Relaxed structures from a DFT study of Ru at the Σ5 (001) twist grain boundary in fcc Cu

They can include metastable forms and reference structures, such as a clean host or a free molecule. Learned potentials proposed many of the starting structures, and made any amorphous part.

A bicrystal and its third vector (Cu149Ru, net moment 1 μB), relaxed in r2SCAN:
150
Lattice="5.6536 5.6536 -0.0028 -5.6536 5.6536 0.0042 -2.8392 -0.5228 27.3841" pbc="T T T"
Cu 0.765 2.527 0.185
Cu -0.228 4.832 0.197
Cu -3.703 6.009 0.188
Cu 1.95 6.007 0.187
Cu -1.4 7.002 0.2
Cu 4.253 7 0.195
Cu 0.766 8.18 0.189
Cu -0.227 10.485 0.197
Cu -0.884 3.121 1.927
Cu -4.225 4.233 1.924
Cu 1.428 4.232 1.921
Cu -2 5.349 1.926
Cu 3.654 5.349 1.925
Cu -3.112 7.659 1.927
Cu 2.542 7.66 1.922
Cu -0.885 8.775 1.929
Cu 0.276 0.852 1.985
Cu 0.275 6.505 1.987
Cu -1.431 1.416 3.724
Cu 0.837 2.555 3.722
Cu -2.555 3.679 3.733
Cu 3.098 3.678 3.731
Cu -0.293 4.801 3.718
Cu -3.677 5.938 3.726
Cu 1.976 5.938 3.722
Cu -1.432 7.07 3.725
Cu 0.837 8.21 3.722
Cu -0.293 10.455 3.718
Cu 0.272 0.851 5.499
Cu -0.858 3.114 5.512
Cu -4.252 4.247 5.512
Cu 1.402 4.245 5.51
Cu -1.988 5.374 5.513
Cu 3.667 5.372 5.509
Cu 0.27 6.504 5.499
Cu -3.122 7.636 5.513
Cu 2.532 7.636 5.505
Cu -0.859 8.767 5.513
Cu -1.425 1.416 7.289
Cu 0.836 2.548 7.292
Cu -2.555 3.678 7.291
Cu -0.294 4.81 7.298
Cu -3.687 5.942 7.296
Cu 1.966 5.943 7.286
Cu -1.424 7.07 7.295
Cu 0.837 8.202 7.286
Cu -2.555 9.332 7.298
Cu -0.293 10.464 7.298
Cu -0.861 3.103 9.078
Cu -4.243 4.244 9.081
Cu 1.406 4.248 9.076
Cu -1.995 5.373 9.078
Cu 3.653 5.377 9.077
Cu -5.386 6.511 9.081
Cu 0.272 6.516 9.077
Cu -3.121 7.636 9.073
Cu 2.532 7.637 9.068
Cu -0.856 8.762 9.076
Cu -5.95 4.811 10.824
Cu -0.296 4.811 10.821
Cu -1.455 1.421 10.885
Cu 0.853 2.538 10.871
Cu -2.559 3.651 10.884
Cu -3.676 5.959 10.875
Cu 1.97 5.97 10.881
Cu -1.441 7.083 10.875
Cu 0.866 8.199 10.88
Cu -2.566 9.316 10.874
Cu -0.787 3.123 12.621
Cu -4.262 4.319 12.62
Cu 1.363 4.33 12.623
Cu -1.957 5.291 12.632
Cu 3.668 5.302 12.623
Cu -5.469 6.472 12.63
Cu 0.2 6.497 12.619
Cu -0.772 8.802 12.627
Cu -3.122 1.988 12.844
Ru -3.12 7.64 12.854
Cu -5.955 4.823 14.568
Cu -0.3 4.822 14.565
Cu -1.459 2.498 14.785
Cu -3.628 3.672 14.786
Cu 2.017 3.687 14.797
Cu -2.618 5.962 14.804
Cu 3.023 5.98 14.782
Cu -4.819 7.144 14.799
Cu 0.85 7.156 14.78
Cu -1.442 8.163 14.801
Cu -0.864 0.845 16.524
Cu 0.247 3.157 16.521
Cu -1.976 4.264 16.529
Cu -4.289 5.376 16.525
Cu 1.369 5.387 16.524
Cu -0.853 6.495 16.522
Cu 0.257 8.807 16.525
Cu -1.973 9.93 16.527
Cu -3.132 2 16.586
Cu -3.132 7.653 16.578
Cu -1.428 2.563 18.325
Cu -3.695 3.702 18.327
Cu 1.956 3.702 18.314
Cu -5.957 4.826 18.333
Cu -0.304 4.825 18.33
Cu -2.567 5.951 18.316
Cu 3.084 5.951 18.322
Cu -4.836 7.09 18.318
Cu 0.818 7.092 18.324
Cu -1.428 8.219 18.314
Cu -0.872 0.869 20.106
Cu -3.134 2.001 20.101
Cu -5.394 3.133 20.118
Cu 0.262 3.131 20.114
Cu -1.999 4.262 20.105
Cu -4.263 5.395 20.107
Cu 1.388 5.391 20.104
Cu -0.875 6.524 20.102
Cu -3.134 7.654 20.096
Cu -2.001 9.913 20.103
Cu -2.57 0.305 21.881
Cu -1.446 2.566 21.889
Cu -3.691 3.698 21.892
Cu -5.961 4.835 21.896
Cu -0.307 4.836 21.893
Cu -2.57 5.96 21.883
Cu -4.829 7.083 21.892
Cu 0.823 7.081 21.888
Cu -1.446 8.218 21.887
Cu -3.69 9.35 21.892
Cu -5.395 3.131 23.627
Cu 0.26 3.133 23.623
Cu -3.127 1.977 23.687
Cu -2.016 4.288 23.687
Cu -4.241 5.404 23.692
Cu 1.412 5.403 23.687
Cu -6.553 6.515 23.687
Cu -0.901 6.515 23.685
Cu -3.126 7.631 23.69
Cu -2.015 9.94 23.685
Cu -1.416 2.634 25.412
Cu -3.72 3.627 25.426
Cu -5.896 4.808 25.42
Cu -0.243 4.809 25.419
Cu -4.902 7.112 25.421
Cu 0.751 7.111 25.417
Cu -1.417 8.288 25.415
Cu -3.721 9.281 25.427
Cu -2.576 0.311 25.637
Cu -2.576 5.965 25.641
Cu -5.41 3.151 27.353
Cu 0.244 3.151 27.352

A bicrystal and its third vector (Cu74Ru, net moment 1.1 μB), relaxed in r2SCAN:
75
Lattice="5.6536 0 0.0019 0 5.6536 -0.0044 -2.8128 -0.5473 27.4652" pbc="T T T"
Cu 1.96 0.345 0.183
Cu 4.263 1.339 0.185
Cu 0.78 2.516 0.184
Cu 5.44 4.821 0.185
Cu 2.555 1.996 1.92
Cu 4.781 3.111 1.919
Cu 1.439 4.222 1.919
Cu 3.667 5.341 1.92
Cu 0.287 0.842 1.982
Cu 1.989 0.274 3.724
Cu 4.235 1.406 3.725
Cu 0.85 2.544 3.725
Cu 3.112 3.668 3.734
Cu -0.281 4.789 3.719
Cu 0.284 0.837 5.509
Cu 2.546 1.97 5.516
Cu 4.809 3.102 5.519
Cu 1.415 4.234 5.519
Cu 3.68 5.36 5.52
Cu 1.981 0.276 7.306
Cu 4.244 1.403 7.306
Cu 0.85 2.533 7.305
Cu 3.112 3.664 7.309
Cu -0.278 4.797 7.313
Cu 0.285 0.845 9.099
Cu 2.548 1.968 9.091
Cu -0.842 3.092 9.1
Cu 1.424 4.232 9.098
Cu 3.671 5.359 9.098
Cu 1.986 0.294 10.9
Cu 4.223 1.405 10.899
Cu 0.876 2.53 10.899
Cu 3.111 3.641 10.898
Cu -0.279 4.796 10.853
Cu 0.195 0.816 12.662
Cu -0.751 3.12 12.656
Cu 1.396 4.319 12.658
Cu 3.7 5.265 12.661
Ru 2.554 1.964 12.884
Cu -0.268 4.794 14.606
Cu 3.077 0.285 14.842
Cu 0.877 1.455 14.839
Cu -1.405 2.48 14.837
Cu 2.052 3.657 14.835
Cu 1.406 -0.303 16.572
Cu -0.818 0.813 16.573
Cu 2.562 1.971 16.619
Cu 0.291 3.125 16.57
Cu 3.719 4.24 16.573
Cu 3.124 0.267 18.368
Cu 0.859 1.408 18.371
Cu -1.387 2.532 18.371
Cu 1.999 3.669 18.371
Cu -0.263 4.794 18.383
Cu 1.431 -0.293 20.162
Cu -0.831 0.837 20.162
Cu 2.561 1.968 20.154
Cu 0.302 3.101 20.173
Cu -1.958 4.229 20.163
Cu 3.126 0.273 21.945
Cu 0.867 1.395 21.953
Cu -1.404 2.532 21.953
Cu 2.005 3.665 21.954
Cu -0.265 4.803 21.962
Cu 0.303 3.096 23.696
Cu 1.456 -0.282 23.758
Cu -0.857 0.83 23.759
Cu 2.57 1.944 23.759
Cu -1.972 4.253 23.757
Cu 0.795 1.421 25.497
Cu -1.375 2.603 25.493
Cu 1.975 3.596 25.495
Cu -0.198 4.773 25.489
Cu -2.526 0.272 25.716
Cu 0.304 3.102 27.428
